Relaxed structures: amorphous SiO2/HfO2 with an oxide layer of 50% Th and 50% Ti

Each slab has the added oxide between SiO2 below and HfO2 above. Learned potentials melted, quenched and relaxed it. DFT then relaxed only its middle, for up to 12 steps.

A slab (Hf24O112Si24Th4Ti4), relaxed in r2SCAN:
168
Lattice="10.5 0 0 0 10.5 0 0 0 29" pbc="T T F"
O 7.79 6.24 5.223
O 10.41 6.859 5.213
O 4.939 6.402 5.275
O 6.233 4.165 5.448
O 9.533 4.225 5.553
O 2.525 7.428 5.598
O 0.733 9.463 5.584
O 2.498 0.951 5.763
O 7.831 2.153 5.845
Si 6.339 5.727 5.778
Si 9.263 5.832 5.806
O 10.414 1.648 5.87
Si 0.988 7.881 5.933
O 5.089 1.95 6.007
Si 1.001 0.464 6.211
Si 6.422 2.822 6.316
Si 9.294 2.764 6.279
Si 3.802 6.824 6.39
Si 3.625 1.691 6.675
O 2.949 3.075 7.161
O 3.467 5.588 7.423
O 6.349 5.993 7.385
O 9.305 6.053 7.43
O 4.55 7.909 7.355
O 0.857 7.606 7.536
O 0.977 0.293 7.817
O 1.061 4.887 7.772
O 3.947 0.714 7.908
O 9.174 3.035 7.902
O 6.599 3.22 7.902
O 7.126 8.416 7.86
Si 2.572 4.368 8.036
Si 5.906 7.375 8.09
Si 0.24 6.236 8.166
O 9.079 9.995 8.548
O 6.504 0.295 8.653
Si 7.905 3.385 8.88
Si 7.565 9.588 8.879
Si 10.417 0.323 9.027
Si 4.946 0.45 9.157
O 0.295 1.885 9.483
O 3.097 4.175 9.528
O 5.648 7.184 9.685
O 7.637 4.669 9.837
O 0.194 6.345 9.789
O 4.668 9.561 9.948
O 8.067 2.181 9.991
O 4.655 1.627 10.244
O 7.28 9.058 10.389
Si 5.731 8.517 10.632
O 0.161 10.345 10.631
Si 0.671 1.428 11.002
Si 2.917 4.53 11.091
O 1.282 4.363 11.242
Si 0.261 5.619 11.248
O 2.2 1.446 11.405
Si 7.705 4.835 11.467
Si 3.787 1.82 11.61
Si 8.411 2.045 11.558
O 3.435 5.935 11.627
O 9.267 5.219 11.698
O 10.027 2.133 11.922
O 3.733 3.413 11.95
O 7.946 0.632 12.121
O 5.438 8.36 12.181
O 7.725 3.348 12.28
O 6.62 5.645 12.28
O 0.784 6.466 12.53
O 9.459 8.206 12.462
O 4.416 0.993 12.813
Ti 9.287 9.95 12.758
Th 4.701 6.497 13.369
O 0.394 0.008 13.473
Si 10.234 7.207 13.511
O 3.412 8.376 13.803
O 9.029 6.369 14.227
O 8.452 9.757 14.349
Th 4.972 9.957 14.273
O 0.515 7.871 14.749
O 5.971 7.877 14.658
O 9.634 1.911 14.813
Th 8.472 4.034 14.825
Si 0.376 0.822 14.88
O 1.71 1.694 15.055
O 7.17 2.154 15.182
Hf 2.339 8.159 15.521
Ti 8.168 0.793 15.642
O 0.05 4.53 15.698
O 7.041 5.341 15.749
O 3.443 6.544 15.656
Th 7.831 7.721 15.72
Ti 1.51 3.356 15.833
O 3.104 4.014 15.883
O 3.386 9.918 15.88
O 6.725 10.106 16.01
O 10.371 10.398 16.122
Hf 3.664 5.358 17.354
O 8.47 1.012 17.539
O 8.538 3.746 17.514
O 8.716 6.339 17.516
O 5.41 6.459 17.487
O 1.986 8.497 17.522
O 1.102 3.175 17.596
O 5.014 1.032 17.69
O 5.154 3.924 17.723
O 1.644 5.838 17.718
O 8.472 8.961 17.663
Hf 6.866 5.069 17.913
O 5.117 9.004 17.852
O 1.476 0.534 18.023
Hf 10.343 4.978 17.951
Hf 3.385 10.188 18.002
Hf 6.674 10.338 18.115
Ti 10.237 10.412 18.122
Hf 4.968 2.48 19.166
Hf 8.488 2.476 19.178
O 3.529 6.423 19.227
Hf 1.749 7.417 19.194
Hf 5.2 7.594 19.242
Hf 8.682 7.647 19.22
Hf 1.622 2.22 19.305
O 10.135 1.241 19.421
O 6.977 6.492 19.426
O 10.381 6.501 19.405
O 3.354 1.175 19.488
O 6.802 1.333 19.475
O 10.367 9.08 19.494
O 3.205 3.667 19.561
O 6.888 3.834 19.631
O 10.237 3.807 19.643
O 3.297 8.952 19.69
O 6.884 9.039 19.707
O 1.578 2.638 21.318
O 5.075 2.637 21.318
O 8.576 2.637 21.319
O 1.574 7.887 21.319
O 5.077 7.887 21.321
O 8.576 7.887 21.321
O 1.58 5.163 21.511
O 5.076 5.162 21.514
O 8.577 5.16 21.517
O 1.578 10.412 21.514
O 5.079 10.412 21.513
O 8.576 10.411 21.518
Hf 3.327 4.048 21.803
Hf 6.826 4.049 21.802
Hf 10.328 4.049 21.802
Hf 3.327 9.299 21.803
Hf 6.827 9.298 21.807
Hf 10.327 9.298 21.805
Hf 1.578 1.385 22.901
Hf 5.078 1.383 22.901
Hf 8.577 1.383 22.903
Hf 1.579 6.633 22.901
Hf 5.077 6.633 22.903
Hf 8.578 6.633 22.903
O 3.328 0.236 23.327
O 6.826 0.236 23.332
O 10.328 0.236 23.328
O 3.327 2.676 23.274
O 6.823 2.675 23.273
O 10.328 2.675 23.272
O 3.328 5.485 23.33
O 6.825 5.486 23.327
O 10.33 5.483 23.327
O 3.323 7.926 23.273
O 6.827 7.926 23.279
O 10.327 7.923 23.276

A slab (Hf24O112Si24Th4Ti4), relaxed in r2SCAN:
168
Lattice="10.5 0 0 0 10.5 0 0 0 29" pbc="T T F"
O 7.074 5.351 5.15
O 8.519 3.264 5.221
O 4.987 6.878 5.31
O 9.658 9.838 5.341
O 0.181 1.954 5.489
O 0.359 4.674 5.502
O 10.15 7.222 5.513
O 5.812 2.971 5.588
O 3.707 4.437 5.625
O 2.232 6.563 5.58
O 7.643 7.976 5.59
Si 7.146 3.866 5.818
Si 6.57 6.749 5.8
Si 9.993 3.36 5.912
Si 3.713 6.039 5.973
Si 9.18 8.419 6.017
Si 0.029 0.477 6.141
Si 0.732 6.16 6.081
O 3.584 1.677 6.233
Si 4.358 3.107 6.322
O 1.559 10.446 6.349
Si 2.772 0.63 7.191
O 7.267 3.893 7.443
O 6.54 6.491 7.389
O 9.819 3.483 7.524
O 9.779 0.637 7.585
O 3.912 6.239 7.576
O 9.44 8.628 7.636
O 0.684 6.24 7.711
O 3.672 9.899 7.793
O 4.418 3.445 7.892
O 2.139 1.494 8.419
Si 8.556 4.02 8.398
Si 5.299 6.483 8.4
O 8.817 5.601 8.721
Si 9.726 9.904 8.662
O 5.172 7.931 9.02
Si 10.256 6.209 9.088
Si 4.342 9.289 9.152
O 8.31 10.207 9.335
Si 4.548 3.792 9.458
O 5.22 5.284 9.504
O 0.543 9.883 9.614
O 5.551 10.214 9.768
Si 2.09 2.077 9.936
O 8.733 3.355 9.866
O 3.063 3.378 10.05
O 0.391 5.054 10.044
O 9.89 7.536 10.028
O 3.061 8.954 10.079
Si 7.076 9.928 10.313
O 0.619 2.477 10.415
O 5.476 2.902 10.481
Si 10.139 3.731 10.657
Si 1.774 9.738 10.69
O 7.334 8.385 10.796
O 2.447 0.771 10.916
Si 8.797 7.783 11.279
O 7.312 0.559 11.428
O 8.601 6.321 11.914
Si 5.269 3.102 12.085
O 1.431 9.094 12.104
O 9.853 4.013 12.213
O 4.994 4.677 12.296
O 9.233 8.905 12.382
O 4.123 2.189 12.811
Si 7.106 1.01 12.93
O 6.587 2.582 12.949
Si 9.643 5.494 12.893
O 0.525 6.301 13.007
Ti 3.181 0.586 13.247
O 3.67 9.143 13.309
O 5.89 0.104 13.523
O 3.25 6.315 13.5
O 1.601 1.218 13.589
Si 4.701 5.673 13.564
Hf 1.812 7.701 13.609
O 5.793 6.934 13.686
O 8.431 0.903 13.822
Ti 5.362 8.818 13.972
Ti 9.232 9.525 14.133
O 8.826 5.313 14.262
O 10.46 8.302 14.72
O 5.166 4.739 14.833
O 7.804 8.765 14.931
O 3.502 0.657 15.071
O 10.235 0.407 15.328
Th 5.221 2.292 15.429
Hf 1.529 1.552 15.612
Th 7.188 5.824 15.55
O 2.155 8.023 15.607
O 5.079 8.85 15.656
O 6.902 0.912 15.983
Hf 8.772 1.663 16.02
O 0.079 2.955 15.984
O 7.271 3.493 16.06
O 3.04 2.934 16.261
O 0.129 5.956 16.308
Ti 0.27 7.654 16.515
O 6.243 7.085 17.166
Th 3.28 9.136 17.212
O 1.879 0.469 17.337
Th 7.116 9.249 17.295
O 8.824 0.269 17.525
Hf 0.053 4.29 17.543
O 8.508 5.224 17.637
O 9.145 7.848 17.587
O 5.307 2.477 17.679
O 2.021 5.208 17.732
O 5.164 10.274 17.819
O 5.261 4.893 17.864
O 8.976 2.769 18.03
Hf 3.474 3.796 18.088
O 1.295 7.997 18.105
Hf 7.015 3.737 18.177
O 1.244 2.957 18.569
O 3.769 7.587 18.834
Hf 5.441 6.52 19.116
Hf 1.999 6.485 19.243
Hf 8.644 6.589 19.167
Hf 5.236 1.136 19.283
Hf 1.827 1.193 19.284
Hf 8.702 1.169 19.313
O 7.051 7.767 19.412
O 3.575 2.391 19.492
O 0.028 5.578 19.516
O 6.971 2.388 19.601
O 7.102 5.187 19.721
O 3.44 10.408 19.722
O 7.108 10.428 19.66
O 0.036 0.312 19.768
O 3.581 5.212 19.777
O 1.801 1.172 21.387
O 5.307 1.169 21.386
O 8.804 1.172 21.39
O 1.801 6.423 21.388
O 5.306 6.419 21.383
O 8.807 6.42 21.384
O 1.805 3.893 21.583
O 5.305 3.892 21.576
O 8.806 3.892 21.585
O 1.804 9.145 21.585
O 5.306 9.141 21.579
O 8.804 9.143 21.58
Hf 0.055 5.008 21.872
Hf 3.555 5.007 21.867
Hf 7.055 5.006 21.866
Hf 0.053 10.259 21.872
Hf 3.555 10.257 21.869
Hf 7.055 10.258 21.87
Hf 1.805 2.421 22.972
Hf 5.304 2.421 22.969
Hf 8.804 2.421 22.976
Hf 1.803 7.671 22.973
Hf 5.305 7.669 22.969
Hf 8.804 7.67 22.97
O 0.054 1.126 23.347
O 3.554 1.124 23.341
O 7.055 1.126 23.346
O 0.052 6.376 23.346
O 3.556 6.373 23.342
O 7.056 6.375 23.339
O 0.055 3.569 23.399
O 3.556 3.566 23.395
O 7.051 3.569 23.396
O 0.052 8.819 23.397
O 3.555 8.816 23.396
O 7.053 8.817 23.397

A slab (Hf24O112Si24Th4Ti4), relaxed in r2SCAN:
168
Lattice="10.5 0 0 0 10.5 0 0 0 29" pbc="T T F"
O 1.726 0.815 5.112
O 8.563 4.352 5.165
O 8.873 7.211 5.245
O 9.904 9.843 5.233
O 4.494 1.259 5.31
O 7.326 1.817 5.436
O 9.898 2.016 5.47
O 2.766 3.223 5.493
O 5.592 3.574 5.717
Si 0.227 0.651 5.774
Si 2.967 1.622 5.804
Si 8.208 5.837 5.821
O 6.58 5.995 5.774
Si 8.563 2.838 5.851
Si 5.797 2.002 5.978
O 1.761 5.754 5.997
Si 9.53 8.482 6.06
Si 2.728 4.519 6.446
Si 5.654 4.928 6.582
O 0.451 7.987 6.614
O 4.114 5.325 6.708
Si 1.43 6.865 7.148
O 8.553 8.902 7.274
O 0.432 0.506 7.389
O 2.876 1.287 7.398
O 8.64 5.703 7.392
O 5.712 1.647 7.549
O 8.455 3.114 7.465
O 2.737 7.598 7.779
O 2.188 3.916 7.862
O 6.353 4.644 8.028
Si 7.969 4.474 8.239
Si 1.719 0.686 8.373
O 0.811 6.047 8.4
O 6.681 10.021 8.691
Si 8.082 9.222 8.771
Si 6.27 1.058 8.932
O 2.386 9.878 8.935
Si 1.63 4.827 9.097
Si 3.022 8.441 9.118
O 4.628 8.38 9.22
O 7.651 1.765 9.451
O 7.383 7.856 9.453
O 1.44 1.642 9.589
O 9.124 10.054 9.681
O 8.301 4.547 9.828
O 2.937 5.338 9.931
O 0.608 4.013 10.037
Si 5.881 7.883 10.13
O 5.335 0.922 10.267
Si 8.599 0.909 10.469
O 2.23 7.976 10.451
O 5.379 6.392 10.623
Si 0.729 2.534 10.705
O 9.838 1.753 10.998
Si 3.955 5.755 11.104
O 5.913 8.941 11.358
Si 6.002 0.05 11.515
Si 8.268 4.679 11.463
O 7.594 0.44 11.649
O 4.299 4.343 11.888
O 1.71 2.625 11.964
O 6.875 3.924 11.986
O 8.354 6.235 11.967
Si 2.145 7.79 12.06
O 3.311 6.661 12.269
O 9.332 3.89 12.388
O 0.692 7.158 12.448
O 5.254 0.437 12.859
Si 5.601 4.231 12.905
O 2.487 9.026 13.017
Ti 2.912 3.173 13.201
Ti 9.551 6.92 13.214
O 4.953 3.009 13.799
O 2.315 4.64 13.887
O 5.867 5.46 13.875
O 9.149 8.428 14.164
Ti 5.669 1.27 14.423
O 2.569 1.89 14.444
O 9.815 5.671 14.502
Th 8.912 3.381 14.567
O 7.401 1.683 14.728
Th 2.63 9.656 15.148
O 0.392 10.341 15.098
Si 10.07 8.992 15.418
O 4.778 0.234 15.488
O 0.833 7.911 15.484
O 0.392 3.408 15.668
Th 1.406 5.762 15.665
Ti 1.934 2.507 16.12
Th 5.75 5.874 16.072
O 7.648 4.292 16.168
O 3.332 7.338 16.2
O 7.053 7.448 16.273
O 2.97 4.004 16.422
O 2.428 0.794 16.697
O 9.332 8.973 16.877
O 9.451 5.835 17.891
O 9.362 2.385 18.002
Hf 8.17 7.587 17.96
O 6.861 2.313 18.11
O 1.54 2.658 18.101
O 4.311 5.755 18.095
O 1.701 5.876 18.052
O 1.79 9.219 18.134
O 4.299 9.335 18.103
O 6.892 5.792 18.155
O 7.152 9.452 18.22
O 4.08 2.321 18.325
Hf 8.231 4.112 18.265
Hf 3.129 7.598 18.311
Hf 8.124 0.729 18.384
Hf 3.153 0.482 18.549
Hf 3.065 4.096 18.568
O 9.808 0.424 19.485
O 9.764 7.77 19.476
Hf 0.282 2.396 19.579
Hf 0.301 5.918 19.558
Hf 5.615 2.361 19.7
Hf 5.654 5.844 19.736
Hf 0.522 9.289 19.671
Hf 5.717 9.277 19.653
O 9.74 4.153 19.771
O 4.517 7.576 19.85
O 4.647 0.525 19.981
O 4.521 4.122 20.02
O 7.063 7.574 20.026
O 1.799 0.634 20.072
O 7.157 0.705 20.124
O 7.072 4.087 20.062
O 1.748 4.166 20.124
O 1.794 7.539 20.09
O 0.665 2.357 21.762
O 5.915 2.357 21.768
O 0.663 5.858 21.763
O 5.913 5.859 21.768
O 0.662 9.357 21.763
O 5.911 9.358 21.769
O 3.194 2.358 21.961
O 8.442 2.359 21.965
O 3.192 5.857 21.962
O 8.44 5.861 21.966
O 3.19 9.358 21.962
O 8.44 9.359 21.966
Hf 2.08 0.608 22.246
Hf 2.081 4.106 22.247
Hf 2.079 7.607 22.247
Hf 7.329 0.609 22.254
Hf 7.33 4.109 22.252
Hf 7.327 7.609 22.255
Hf 9.918 2.358 23.35
Hf 9.916 5.858 23.349
Hf 9.916 9.358 23.35
Hf 4.665 2.357 23.352
Hf 4.663 5.856 23.352
Hf 4.662 9.357 23.353
O 0.711 0.609 23.718
O 5.96 0.607 23.725
O 0.712 4.106 23.717
O 5.96 4.107 23.722
O 0.711 7.608 23.72
O 5.959 7.608 23.727
O 3.518 0.609 23.775
O 8.771 0.609 23.778
O 3.519 4.108 23.776
O 8.772 4.111 23.777
O 3.518 7.608 23.774
O 8.771 7.61 23.779

A slab (Hf24O112Si24Th4Ti4), relaxed in r2SCAN:
168
Lattice="10.5 0 0 0 10.5 0 0 0 29" pbc="T T F"
O 9.453 1.031 5.202
O 2.692 1.472 5.214
O 0.976 9.902 5.194
O 3.265 4.152 5.436
O 9.105 8.671 5.4
O 3.424 9.337 5.387
O 4.354 6.725 5.46
O 8.498 3.562 5.583
Si 9.963 10.041 5.713
O 0.69 3.065 5.832
Si 2.359 10.477 5.809
O 5.934 4.643 5.871
O 8.193 6.123 5.927
Si 9.647 2.476 5.996
Si 2.338 2.895 5.964
Si 4.397 5.188 6.074
Si 4.208 8.184 6.207
Si 7.524 4.675 6.311
Si 8.807 7.499 6.533
O 5.645 8.907 6.485
O 9.979 10.101 7.335
O 2.252 0.192 7.441
O 10.143 7.243 7.396
O 2.799 2.696 7.521
O 9.347 2.107 7.56
O 3.961 5.355 7.643
O 3.351 7.867 7.56
O 7.769 8.031 7.64
O 7.481 0.161 7.687
Si 6.704 9.219 7.67
O 7.533 4.379 7.898
Si 9.003 0.622 8.117
Si 2.952 1.328 8.385
Si 3.072 6.487 8.395
O 1.5 6.109 8.528
O 4.458 0.77 8.649
Si 0.276 7.104 8.877
O 5.861 9.092 9.041
Si 6.955 4.269 9.407
O 0.749 8.538 9.374
O 5.346 3.986 9.51
O 9.293 0.883 9.741
O 2.1 1.454 9.769
Si 4.788 10.072 9.763
O 3.755 6.282 9.867
O 7.864 3.061 9.983
O 0.176 3.176 10.073
O 10.059 6.307 10.116
O 3.425 9.398 10.226
Si 9.26 2.409 10.419
Si 4.188 4.797 10.366
O 7.122 5.55 10.42
O 2.88 3.841 10.481
Si 1.666 2.797 10.631
O 5.575 0.208 11.022
Th 1.389 9.641 11.147
Si 0.031 6.453 11.691
O 4.89 5.092 11.822
Si 6.487 5.604 11.926
O 0.115 8.006 12.05
O 1.511 2.215 12.127
O 9.216 2.54 12.072
O 1.477 5.821 12.131
O 9.442 5.49 12.508
Si 5.934 0.152 12.584
O 10.257 0.139 12.68
O 7.549 10.472 12.697
O 7.01 4.317 12.825
O 6.687 6.915 12.779
O 2.613 9.627 13.006
O 5.427 1.523 13.229
Ti 8.85 3.988 13.227
O 5.285 9.34 13.364
Ti 0.349 1.835 13.524
Si 8.917 10.2 13.517
Ti 2.334 5.992 13.785
O 3.662 7.337 13.947
Si 3.757 8.956 13.893
O 3.113 4.436 14.114
Th 5.068 3.458 14.175
O 8.813 8.8 14.247
O 10.179 3.359 14.316
O 9.105 0.938 14.606
O 1.563 1.491 14.803
Th 7.026 7.715 14.886
O 7.656 3.432 15.109
O 1.126 6.191 15.072
O 3.601 9.599 15.399
O 5.999 5.484 15.662
Ti 2.132 0.089 15.82
O 8.569 5.824 15.799
O 0.775 9.546 15.944
O 5.221 2.453 16.012
Si 7.404 4.756 16.053
O 6.336 9.351 16.072
Hf 8.549 1.886 16.236
Th 0.233 5.865 17.041
O 9.511 3.397 17.188
O 7.25 1.228 17.54
O 9.508 7.821 17.527
O 1.89 0.732 17.643
O 9.74 0.713 17.558
O 7.065 4.236 17.594
O 1.578 3.965 17.73
O 6.883 7.401 17.749
O 4.34 7.488 17.658
O 1.574 7.648 17.738
O 4.413 4.186 17.84
O 4.631 0.508 17.874
Hf 5.527 9.158 17.869
Hf 0.322 9.272 17.948
Hf 5.44 2.36 17.974
Hf 5.478 5.87 18.149
Hf 0.511 2.311 18.169
O 9.308 5.718 19.019
Hf 8.284 7.561 19.159
Hf 3.137 0.506 19.334
Hf 8.263 0.623 19.282
Hf 8.261 4.046 19.331
Hf 2.932 4.176 19.291
Hf 2.891 7.543 19.259
O 9.351 9.411 19.445
O 4.04 2.35 19.488
O 4.083 9.223 19.512
O 6.84 9.474 19.482
O 9.439 2.368 19.561
O 4.123 5.899 19.631
O 6.821 2.426 19.695
O 1.615 5.829 19.721
O 6.838 5.765 19.737
O 1.551 9.437 19.658
O 1.598 2.321 19.793
O 2.722 0.613 21.377
O 7.973 0.612 21.378
O 2.722 4.107 21.375
O 7.971 4.109 21.379
O 2.72 7.612 21.372
O 7.97 7.61 21.377
O 0.194 0.615 21.573
O 5.444 0.608 21.566
O 0.192 4.111 21.57
O 5.443 4.105 21.571
O 0.192 7.612 21.573
O 5.442 7.606 21.569
Hf 1.311 2.363 21.861
Hf 6.562 2.357 21.859
Hf 1.306 5.861 21.856
Hf 6.557 5.856 21.86
Hf 1.308 9.363 21.859
Hf 6.559 9.358 21.859
Hf 3.976 0.606 22.96
Hf 9.225 0.612 22.964
Hf 3.973 4.104 22.96
Hf 9.224 4.109 22.963
Hf 3.971 7.606 22.957
Hf 9.221 7.61 22.962
O 2.681 2.361 23.336
O 7.93 2.36 23.336
O 2.677 5.862 23.328
O 7.926 5.863 23.335
O 2.678 9.358 23.332
O 7.928 9.36 23.334
O 5.123 2.353 23.385
O 10.373 2.363 23.389
O 5.118 5.855 23.384
O 10.369 5.859 23.385
O 5.12 9.357 23.381
O 10.369 9.362 23.384

A slab (Hf24O112Si24Th4Ti4), relaxed in r2SCAN:
168
Lattice="10.5 0 0 0 10.5 0 0 0 29" pbc="T T F"
O 9.097 1.572 5.217
O 8.231 4.339 5.305
O 7.171 6.848 5.307
O 8.261 9.441 5.362
O 0.413 10.182 5.606
Si 9.341 0.075 5.868
Si 8.939 3.014 6.008
O 5.529 4.785 5.977
Si 7.1 5.345 5.987
Si 7.196 8.347 5.995
O 5.653 8.899 6.012
O 3.192 10.084 5.958
O 5.599 0.946 6.191
O 2.897 3.779 6.43
O 10.487 3.394 6.519
Si 4.717 10.113 6.578
Si 1.708 10.411 6.59
O 1.726 1.472 7.028
O 7.702 2.66 7.032
Si 4.393 4.19 7.035
Si 1.526 3.075 7.093
Si 6.295 1.896 7.329
O 9.164 0.213 7.485
O 7.541 5.536 7.547
O 7.702 8.119 7.524
O 5.116 2.912 7.731
O 1.435 9.415 7.846
O 4.487 10.1 8.187
O 4.138 5.215 8.268
O 6.744 0.899 8.521
Si 7.386 6.855 8.491
O 1.603 3.578 8.627
Si 8.28 0.438 8.806
O 5.848 6.997 8.989
Si 1.719 9.183 9.436
Si 4.93 5.759 9.548
O 9.034 1.666 9.56
O 3.241 8.656 9.733
Si 4.546 9.635 9.736
O 8.153 7.242 9.844
O 8.319 9.779 9.912
O 0.691 8.072 10.016
Si 1.595 3.546 10.235
O 5.618 4.433 10.181
O 1.62 0.088 10.276
O 5.894 8.983 10.407
Si 7.515 8.583 10.602
O 4.189 0.345 10.749
O 2.696 2.462 10.656
O 8.058 3.831 10.667
O 4.103 6.47 10.737
Si 9.146 2.656 10.814
O 0.142 3.235 10.833
O 2.055 4.922 10.918
Si 2.729 0.937 11.127
Si 6.691 4.309 11.4
Si 0.564 7.737 11.62
Si 2.945 5.918 11.801
O 6.888 5.875 11.811
O 10.02 6.565 12.085
O 2.058 7.254 12.101
O 8.853 1.971 12.246
O 7.635 8.258 12.168
O 0.125 9.069 12.378
O 2.488 0.957 12.725
O 6.345 3.485 12.732
Ti 8.314 6.456 12.906
Th 5.282 7.658 12.912
O 3.839 5.627 13.084
O 5.641 9.834 13.351
Si 9.065 1.425 13.726
O 0.062 0.806 13.825
O 8.873 4.923 13.765
O 8.174 0.076 13.907
Si 1.685 0.86 14.114
O 1.444 4.695 14.187
O 6.696 6.335 14.264
Hf 10.191 9.057 14.336
Ti 0.005 5.685 14.524
O 8.897 7.455 14.508
Si 6.603 10.37 14.519
O 0.854 7.383 14.743
O 1.79 9.848 14.676
Th 6.807 3.786 14.899
O 4.506 7.834 14.874
O 8.877 2.435 14.974
O 6.162 1.251 15.246
O 1.886 2.054 15.176
O 4.574 3.174 15.549
Hf 2.766 4.001 15.533
O 6.866 9.148 15.553
Th 2.716 8.133 15.9
Hf 7.304 7.314 15.976
O 9.803 9.763 16.127
O 10.214 5.136 16.192
O 3.579 5.651 16.348
O 6.579 5.432 16.823
Th 10.374 2.181 17.048
Hf 5.221 1.935 17.149
O 3.763 10.052 17.074
O 6.944 2.912 17.156
O 1.848 3.692 17.364
O 8.817 7.36 17.474
O 1.117 0.307 17.639
O 0.99 7.568 17.694
O 6.138 7.734 17.692
Ti 4.798 5.789 17.803
O 6.09 0.228 17.858
O 3.791 7.568 17.884
Hf 10.157 9.304 18.008
Hf 10.074 5.747 18.131
O 9.272 3.763 18.232
O 4.752 3.908 18.164
Ti 4.865 9.196 18.241
O 9.13 0.826 18.265
O 3.733 1.796 18.731
Hf 7.271 4.057 18.916
Hf 2.344 0.402 19.203
Hf 2.822 3.648 19.168
O 3.408 5.623 19.25
Hf 7.476 7.45 19.231
Hf 7.478 0.372 19.267
Hf 2.316 7.399 19.298
O 8.572 5.75 19.431
O 8.68 9.108 19.366
O 1.289 2.208 19.631
O 6.113 5.74 19.565
O 0.91 5.788 19.639
O 3.568 9.264 19.601
O 6.629 2.242 19.677
O 0.991 9.192 19.692
O 6.215 9.173 19.765
O 2.192 0.446 21.331
O 7.444 0.454 21.337
O 2.194 3.95 21.332
O 7.444 3.944 21.337
O 2.193 7.448 21.336
O 7.443 7.448 21.336
O 4.916 0.449 21.526
O 10.165 0.448 21.526
O 4.916 3.947 21.53
O 10.166 3.949 21.528
O 4.917 7.447 21.531
O 10.165 7.449 21.53
Hf 0.78 2.199 21.812
Hf 6.033 2.198 21.823
Hf 0.781 5.699 21.818
Hf 6.03 5.697 21.82
Hf 0.781 9.198 21.816
Hf 6.03 9.2 21.818
Hf 3.444 0.447 22.916
Hf 8.696 0.448 22.921
Hf 3.444 3.946 22.918
Hf 8.696 3.947 22.921
Hf 3.445 7.447 22.919
Hf 8.695 7.448 22.92
O 2.15 2.199 23.286
O 4.591 2.196 23.345
O 7.401 2.201 23.3
O 9.844 2.197 23.341
O 2.15 5.699 23.293
O 4.592 5.697 23.344
O 7.401 5.699 23.293
O 9.842 5.698 23.344
O 2.15 9.202 23.291
O 4.591 9.197 23.342
O 7.4 9.202 23.291
O 9.842 9.198 23.344
